Relaxed surfaces of Ti3P (Pnma)

Miller indices refer to the conventional cell with roughly a = 6.0 Å, b = 7.7 Å, c = 5.2 Å. A slab's termination, or an adsorbate's site, needn't be the most stable one. Unless it was free, the lattice is the bulk crystal's, which may come from another functional.

A (201) slab (16 P and 48 Ti atoms), relaxed in PBEsol:
64
Lattice="7.6454 0 0 0 11.8614 0 0 0 24.9674" pbc="T T F"
P 5.734 2.008 7.526
Ti 5.734 9.053 7.624
P 1.911 10.872 7.685
Ti 4.137 0.096 7.878
Ti 7.332 0.096 7.878
Ti 5.734 4.394 8.361
Ti 4.27 6.874 8.413
Ti 7.198 6.874 8.413
Ti 0.314 2.658 8.548
Ti 3.509 2.658 8.548
Ti 0.342 9.547 9.091
Ti 3.481 9.547 9.091
Ti 1.911 5.163 9.165
P 1.911 7.623 9.205
P 5.734 10.787 9.321
Ti 1.911 0.523 9.677
Ti 5.734 1.631 10.039
P 5.734 6.172 10.216
P 1.911 3.064 10.393
Ti 4.157 4.292 10.584
Ti 7.311 4.292 10.584
Ti 5.734 8.648 10.581
Ti 0.355 6.878 11.072
Ti 3.468 6.878 11.072
Ti 4.142 11.287 11.127
Ti 7.326 11.287 11.127
Ti 1.911 9.507 11.529
Ti 0.319 1.921 11.901
Ti 3.504 1.921 11.901
P 5.734 3.117 12.074
P 1.911 0.072 12.152
Ti 1.911 4.688 12.294
Ti 5.734 5.855 12.674
P 5.734 10.472 12.816
P 1.911 7.426 12.893
Ti 4.141 8.623 13.067
Ti 7.327 8.623 13.067
Ti 5.734 1.036 13.439
Ti 0.319 11.117 13.84
Ti 3.503 11.117 13.84
Ti 4.177 3.666 13.895
Ti 7.291 3.666 13.895
Ti 1.911 1.895 14.387
Ti 0.334 6.252 14.383
Ti 3.489 6.252 14.383
P 5.734 7.479 14.575
P 1.911 4.371 14.752
Ti 1.911 8.913 14.929
Ti 5.734 10.02 15.291
P 1.911 11.617 15.646
P 5.734 2.921 15.762
Ti 5.734 5.38 15.802
Ti 4.164 0.996 15.876
Ti 7.304 0.996 15.876
Ti 4.137 7.885 16.42
Ti 7.331 7.885 16.42
Ti 0.448 3.67 16.554
Ti 3.375 3.67 16.554
Ti 1.911 6.149 16.606
Ti 0.314 10.447 17.089
Ti 3.509 10.447 17.089
Ti 1.911 1.49 17.343
P 5.734 11.532 17.283
P 1.911 8.536 17.442

A (301) slab (24 P and 72 Ti atoms), relaxed in PBEsol:
96
Lattice="7.6454 0 0 0 16.3618 0 0 0 25.3351" pbc="T T F"
P 5.734 2.859 7.301
Ti 4.203 7.858 7.519
Ti 7.265 7.858 7.519
Ti 0.232 10.629 7.692
Ti 3.59 10.629 7.692
P 5.734 11.904 7.658
Ti 5.734 5.392 7.755
Ti 1.911 13.443 7.944
P 1.911 16.166 7.899
Ti 4.14 0.995 7.964
Ti 7.328 0.995 7.964
Ti 0.315 3.675 8.204
Ti 3.508 3.675 8.204
P 1.911 8.847 8.179
Ti 5.734 14.478 8.151
Ti 1.911 6.318 8.408
P 5.734 7.447 9.335
Ti 5.734 9.961 9.382
Ti 4.137 12.593 9.429
Ti 7.331 12.593 9.429
P 5.734 0.107 9.589
Ti 1.911 1.696 9.646
Ti 0.354 15.246 9.642
Ti 3.469 15.246 9.642
Ti 5.734 2.916 9.828
P 1.911 4.407 9.943
Ti 4.139 5.653 9.935
Ti 7.329 5.653 9.935
Ti 0.362 8.297 10.108
Ti 3.461 8.297 10.108
Ti 1.911 10.922 10.068
P 1.911 13.446 10.339
P 5.734 12.115 11.235
Ti 4.161 0.928 11.304
Ti 7.307 0.928 11.304
Ti 5.734 14.641 11.293
Ti 0.317 3.514 11.605
Ti 3.506 3.514 11.605
P 5.734 4.733 11.562
Ti 1.911 6.346 11.593
Ti 5.734 7.537 11.807
P 1.911 9.125 11.835
Ti 4.151 10.327 11.825
Ti 7.317 10.327 11.825
Ti 0.305 12.937 12.12
Ti 3.517 12.937 12.12
Ti 1.911 15.588 12.058
P 1.911 1.728 12.185
P 5.734 0.422 13.15
Ti 4.128 5.575 13.215
Ti 7.34 5.575 13.215
Ti 5.734 2.923 13.277
Ti 0.328 8.184 13.51
Ti 3.495 8.184 13.51
P 5.734 9.387 13.5
Ti 1.911 10.974 13.528
Ti 5.734 12.165 13.742
Ti 4.139 14.998 13.73
Ti 7.329 14.998 13.73
P 1.911 13.778 13.773
Ti 0.338 1.221 14.031
Ti 3.485 1.221 14.031
Ti 1.911 3.871 14.042
P 1.911 6.396 14.1
P 5.734 5.065 14.997
Ti 4.185 10.214 15.227
Ti 7.283 10.214 15.227
Ti 5.734 7.589 15.267
Ti 0.316 12.858 15.4
Ti 3.506 12.858 15.4
P 5.734 14.104 15.392
Ti 1.911 15.595 15.507
Ti 5.734 0.453 15.689
P 1.911 2.042 15.746
Ti 4.176 3.266 15.693
Ti 7.292 3.266 15.693
Ti 0.314 5.918 15.906
Ti 3.508 5.918 15.906
Ti 1.911 8.55 15.953
P 1.911 11.064 16
Ti 5.734 12.193 16.927
Ti 4.137 14.836 17.131
Ti 7.331 14.836 17.131
Ti 1.911 4.033 17.184
P 5.734 9.665 17.156
Ti 0.317 1.154 17.371
Ti 3.506 1.154 17.371
P 5.734 2.346 17.436
Ti 5.734 5.069 17.391
Ti 4.055 7.882 17.643
Ti 7.413 7.882 17.643
Ti 1.911 13.119 17.581
P 1.911 6.607 17.677
Ti 0.381 10.654 17.816
Ti 3.442 10.654 17.816
P 1.911 15.652 18.035

A (101) slab (12 P and 36 Ti atoms), relaxed in PBEsol:
48
Lattice="7.6454 0 0 0 8.0302 0 0 0 25.756" pbc="T T F"
Ti 5.734 3.328 7.598
Ti 4.245 1.05 7.685
Ti 7.223 1.05 7.685
Ti 1.911 7.282 7.956
P 1.911 4.913 8.2
P 1.911 1.546 8.623
Ti 4.161 5.977 8.643
Ti 7.307 5.977 8.643
P 5.734 7.868 9.145
Ti 0.306 3.294 9.203
Ti 3.517 3.294 9.203
P 5.734 4.434 9.755
Ti 0.366 0.175 10.157
Ti 3.456 0.175 10.157
Ti 5.734 2.02 10.342
Ti 1.911 5.849 10.554
Ti 5.734 6.763 11.316
Ti 1.911 2.554 11.488
Ti 4.137 4.398 11.621
Ti 7.331 4.398 11.621
P 1.911 0.129 12.096
Ti 4.146 1.225 12.629
Ti 7.322 1.225 12.629
P 1.911 4.707 12.79
P 5.734 3.079 12.966
Ti 0.324 6.562 13.127
Ti 3.499 6.562 13.127
P 5.734 7.658 13.66
Ti 0.315 3.389 14.135
Ti 3.508 3.389 14.135
Ti 5.734 5.233 14.268
Ti 1.911 1.024 14.44
Ti 5.734 1.938 15.202
Ti 1.911 5.767 15.413
Ti 4.189 7.612 15.599
Ti 7.279 7.612 15.599
P 1.911 3.353 16
Ti 4.129 4.493 16.553
Ti 7.34 4.493 16.553
P 1.911 7.949 16.611
Ti 0.339 1.81 17.113
Ti 3.484 1.81 17.113
P 5.734 6.24 17.133
P 5.734 2.874 17.556
Ti 5.734 0.505 17.8
Ti 0.423 6.736 18.071
Ti 3.4 6.736 18.071
Ti 1.911 4.458 18.158

A (111) slab (12 P and 36 Ti atoms), relaxed in PBEsol:
48
Lattice="8.0302 0 0 3.1634 8.5935 0 0 0 25.2923" pbc="T T F"
Ti 1.965 0.776 7.988
Ti 6.9 4.473 7.986
Ti 5.201 6.704 8.055
P 8.048 2.326 8.339
Ti 10.854 8.445 8.501
P 3.738 2.173 8.806
Ti 1.933 3.851 8.794
Ti 8.59 6.361 8.991
P 2.991 6.09 9.203
Ti 4.672 4.317 9.541
Ti 6.009 1.814 9.746
Ti 6.949 8.405 9.8
P 6.45 5.899 9.991
Ti 1.07 1.401 10.426
Ti 7.789 3.882 10.424
Ti 4.594 7.237 10.785
Ti 9.952 7.887 10.847
Ti 3.63 2.619 11.327
Ti 2.207 5.077 11.401
P 4.938 0.597 11.881
Ti 7.788 6.676 11.884
Ti 6.811 2.148 12.348
Ti 5.48 4.705 12.264
P 0.355 0.228 12.478
P 7.919 4.418 12.814
Ti 1.462 2.498 12.944
Ti 5.957 8.535 13.029
P 3.336 4.049 13.411
Ti 3.65 6.563 13.409
Ti 9.23 8.163 13.891
Ti 4.643 2.027 13.965
Ti 9.516 5.352 14.445
Ti 6.843 6.003 14.508
Ti 0.485 0.764 14.868
Ti 7.204 3.245 14.867
P 4.987 7.341 15.301
Ti 2.265 2.832 15.547
Ti 4.488 4.835 15.492
Ti 3.601 0.329 15.751
P 8.446 7.15 16.089
Ti 2.847 6.878 16.302
Ti 6.341 0.795 16.498
P 4.536 2.473 16.486
Ti 8.613 4.795 16.792
P 8.256 2.32 16.954
Ti 6.236 6.535 17.237
Ti 1.374 0.174 17.306
Ti 6.308 3.87 17.304

A (210) slab (16 P and 48 Ti atoms), relaxed in PBEsol:
64
Lattice="5.0401 0 0 0 16.5194 0 0 0 26.7169" pbc="T T F"
Ti 2.001 0.504 7.909
Ti 4.453 1.059 7.899
Ti 1.932 3.055 8.172
Ti 0.561 11.207 8.546
Ti 1.848 13.62 8.574
Ti 0.609 5.521 8.697
P 4.516 3.314 8.757
P 2.978 11.428 8.902
P 2.034 7.455 9.024
P 0.423 15.585 9.079
Ti 3.117 5.234 9.5
Ti 4.381 13.378 9.566
Ti 4.412 7.814 9.906
Ti 3.123 15.911 9.945
Ti 0.639 1.317 10.208
Ti 1.887 9.585 10.218
Ti 3.137 2.206 10.531
Ti 4.37 10.513 10.786
Ti 0.552 4.062 10.97
Ti 1.914 12.315 11.038
Ti 1.841 6.666 11.422
Ti 0.66 14.899 11.471
P 2.949 4.38 11.781
P 4.598 12.657 11.893
P 2.067 0.339 11.975
P 0.445 8.604 12.018
Ti 4.367 6.334 12.357
Ti 3.184 14.593 12.415
Ti 4.437 0.669 12.726
Ti 3.093 8.909 12.778
Ti 1.848 2.522 13.078
Ti 0.67 10.776 13.202
Ti 4.37 3.398 13.515
Ti 3.192 11.653 13.639
Ti 1.947 5.266 13.939
Ti 0.603 13.505 13.991
Ti 1.856 16.101 14.302
Ti 0.673 7.841 14.36
P 4.595 5.57 14.699
P 2.973 13.836 14.742
P 0.442 1.517 14.824
P 2.091 9.794 14.936
Ti 4.38 15.794 15.246
Ti 3.199 7.509 15.295
Ti 3.126 1.86 15.678
Ti 4.488 10.112 15.746
Ti 0.67 3.661 15.93
Ti 1.903 11.968 16.186
Ti 3.153 4.589 16.499
Ti 4.401 12.858 16.509
Ti 0.628 6.361 16.811
Ti 1.917 14.783 16.772
Ti 0.66 0.797 17.151
Ti 1.923 8.94 17.216
P 4.617 15.109 17.638
P 3.007 6.719 17.692
P 2.062 2.746 17.815
Ti 4.431 8.653 18.02
P 0.524 10.86 17.96
Ti 3.192 0.554 18.143
Ti 4.479 2.967 18.171
Ti 3.108 11.119 18.545
Ti 0.587 13.115 18.818
Ti 3.039 13.67 18.808
